Relaxed crystal structures

CrTiTe2 (P-3m1), relaxed in r2SCAN:
{"group": "P-3m1", "cell": {"a": 4.063, "c": 6.571}, "sites": [["Ti", "1a", 0, 0, 0], ["Cr", "1b", 0, 0, 0.5], ["Te", "2d", "1/3", "2/3", 0.25]]}
